Relaxed structures: Fm-3m CoSi2(110) on I41/a SrZnF4(001)

3 cells of CoSi2(110) on 2 of SrZnF4(001), with [001] along [100]; the film is strained by +2.2% and −3.6% in the plane and +0.5% along its normal. The learned potential PET-MAD placed the film on the substrate, for up to three pairs of terminations. DFT then relaxed up to 6 Å on each side of the interface, with the rest of the substrate held and the rest of the film rigid, and the same atoms of each slab alone.

The interface (21 Co, 56 F, 42 Si, 14 Sr and 14 Zn atoms), relaxed in r2SCAN+rVV10:
147
Lattice="5.4266 0 0 0 10.8533 0 0 0 46.08" pbc="T T F"
F 4.369 1.279 6.84
F 1.059 4.148 6.841
F 4.369 6.706 6.84
F 1.059 9.575 6.841
Zn 5.425 0 7.739
Zn 5.425 5.427 7.739
Sr 2.713 2.712 7.794
Sr 2.713 8.139 7.794
F 1.378 0.928 8.738
F 4.059 4.487 8.746
F 1.378 6.354 8.738
F 4.059 9.914 8.746
F 4.037 1.826 9.707
F 1.401 3.589 9.712
F 4.037 7.252 9.707
F 1.401 9.016 9.712
Zn 0 2.714 10.683
Sr 2.713 5.425 10.668
Zn 0 8.14 10.683
Sr 2.713 10.851 10.668
F 0.899 1.335 11.669
F 4.529 4.092 11.671
F 0.899 6.761 11.669
F 4.529 9.519 11.671
F 3.623 1.348 12.57
F 1.803 4.079 12.57
F 3.623 6.774 12.57
F 1.803 9.505 12.57
Sr 0 0 13.573
Zn 2.713 2.713 13.573
Sr 0 5.427 13.573
Zn 2.713 8.14 13.573
F 1.348 1.803 14.575
F 4.079 3.623 14.575
F 1.348 7.23 14.575
F 4.079 9.05 14.575
F 4.079 0.91 15.458
F 1.348 4.517 15.458
F 4.079 6.337 15.458
F 1.348 9.943 15.458
Zn 2.713 0 16.46
Sr 0 2.713 16.46
Zn 2.713 5.427 16.46
Sr 0 8.14 16.46
F 1.803 1.366 17.463
F 3.623 4.061 17.463
F 1.803 6.792 17.463
F 3.623 9.488 17.463
F 4.517 1.366 18.345
F 0.91 4.061 18.345
F 4.517 6.792 18.345
F 0.91 9.488 18.345
Zn 0 0 19.348
Sr 2.713 2.713 19.348
Zn 0 5.427 19.348
Sr 2.713 8.14 19.348
F 1.366 0.91 20.35
F 4.061 4.517 20.35
F 1.366 6.337 20.35
F 4.061 9.943 20.35
F 1.336 3.614 21.193
F 4.09 1.764 21.305
F 3.836 7.48 21.414
F 1.388 8.855 21.427
Sr 2.602 5.522 22.203
Zn 5.421 2.781 22.257
Sr 2.765 10.695 22.27
Zn 5.412 7.993 22.481
F 0.162 6.04 22.644
F 4.842 9.753 23.112
F 1.125 1.496 23.325
F 4.04 3.777 23.257
F 1.305 4.026 23.88
F 3.722 1.248 24.186
F 3.094 6.721 24.339
Zn 2.578 2.723 24.489
F 0.538 7.686 24.523
F 2.231 9.698 24.542
Sr 5.074 5.45 24.928
Sr 0.145 0 25.094
Zn 2.189 7.975 25.631
F 3.332 3.94 25.789
F 1.216 2.1 26.125
F 4.74 8.998 26.392
Co 2.996 3.965 27.846
Si 1.688 2.053 27.87
Si 1.405 5.57 27.925
Co 2.906 7.204 27.917
Co 2.949 0.179 27.992
Si 4.21 1.991 28.016
Si 1.774 9.15 27.98
Si 4.233 9.152 28.002
Si 4.492 5.657 28.051
Co 0.293 2.025 29.7
Co 0.277 9.198 29.713
Si 1.644 0.182 29.806
Si 4.337 0.187 29.785
Si 1.712 3.826 29.764
Si 4.288 3.822 29.771
Si 1.659 7.381 29.826
Si 4.314 7.38 29.805
Co 0.296 5.595 29.924
Si 1.595 1.987 31.642
Si 1.595 9.225 31.649
Co 3.004 0.177 31.666
Si 4.415 1.98 31.655
Co 3.012 3.769 31.665
Si 1.647 5.596 31.723
Si 4.369 5.6 31.724
Co 3.008 7.434 31.674
Si 4.41 9.23 31.66
Si 1.691 0.177 33.557
Si 4.322 0.176 33.557
Co 0.294 1.986 33.557
Si 1.691 3.794 33.557
Si 4.322 3.794 33.557
Co 0.294 5.604 33.557
Si 1.691 7.412 33.557
Si 4.322 7.411 33.557
Co 0.294 9.221 33.557
Si 1.611 1.984 35.42
Si 4.403 1.985 35.418
Si 1.611 5.602 35.42
Si 4.403 5.603 35.418
Si 1.611 9.22 35.42
Si 4.403 9.22 35.418
Co 3.006 0.175 35.455
Co 3.006 3.793 35.455
Co 3.006 7.41 35.455
Si 1.7 0.177 37.339
Si 4.307 0.177 37.341
Co 0.289 1.984 37.285
Si 1.7 3.795 37.339
Si 4.307 3.794 37.341
Co 0.289 5.602 37.285
Si 1.7 7.412 37.339
Si 4.307 7.412 37.341
Co 0.289 9.22 37.285
Si 1.611 1.986 39.147
Si 4.392 1.987 39.144
Si 1.611 5.604 39.147
Si 4.392 5.605 39.144
Si 1.611 9.222 39.147
Si 4.392 9.223 39.144
Co 3.001 0.177 39.212
Co 3.001 3.795 39.212
Co 3.001 7.412 39.212

The strained slab of Fm-3m CoSi2(110) alone (21 Co and 42 Si atoms), relaxed in r2SCAN+rVV10:
63
Lattice="5.4266 0 0 0 10.8533 0 0 0 25.6" pbc="T T F"
Co 2.964 0.105 7.105
Co 2.964 3.79 7.096
Co 2.964 7.48 7.106
Si 1.612 1.952 7.2
Si 4.317 1.953 7.2
Si 1.616 5.63 7.201
Si 4.313 5.63 7.201
Si 1.47 9.219 7.159
Si 4.459 9.219 7.159
Si 1.659 0.154 9.004
Si 4.27 0.154 9.004
Co 0.251 1.974 9.02
Si 1.651 3.791 8.991
Si 4.278 3.791 8.991
Co 0.251 5.609 9.017
Si 1.659 7.43 9.004
Si 4.27 7.43 9.004
Co 0.251 9.219 9.1
Co 2.965 0.185 10.896
Si 1.564 1.986 10.904
Si 4.366 1.986 10.904
Co 2.965 3.792 10.886
Si 1.563 5.598 10.903
Si 4.367 5.598 10.903
Co 2.965 7.398 10.896
Si 1.586 9.218 10.93
Si 4.344 9.218 10.93
Si 1.649 0.174 12.788
Si 4.28 0.173 12.787
Co 0.252 1.983 12.787
Si 1.649 3.792 12.788
Si 4.28 3.791 12.787
Co 0.252 5.601 12.787
Si 1.649 7.41 12.788
Si 4.28 7.409 12.787
Co 0.252 9.219 12.787
Si 4.361 1.982 14.648
Si 4.361 5.6 14.648
Si 4.361 9.218 14.648
Co 2.964 0.172 14.686
Si 1.569 1.982 14.651
Co 2.964 3.79 14.686
Si 1.569 5.6 14.651
Co 2.964 7.408 14.686
Si 1.569 9.217 14.651
Co 0.247 1.982 16.515
Co 0.247 5.6 16.515
Co 0.247 9.217 16.515
Si 1.658 0.174 16.569
Si 4.265 0.174 16.571
Si 1.658 3.792 16.569
Si 4.265 3.792 16.571
Si 1.658 7.41 16.569
Si 4.265 7.41 16.571
Co 2.959 0.175 18.442
Si 1.569 1.984 18.377
Si 4.351 1.985 18.375
Co 2.959 3.792 18.442
Si 1.569 5.601 18.377
Si 4.351 5.603 18.375
Co 2.959 7.41 18.442
Si 1.569 9.219 18.377
Si 4.351 9.221 18.375
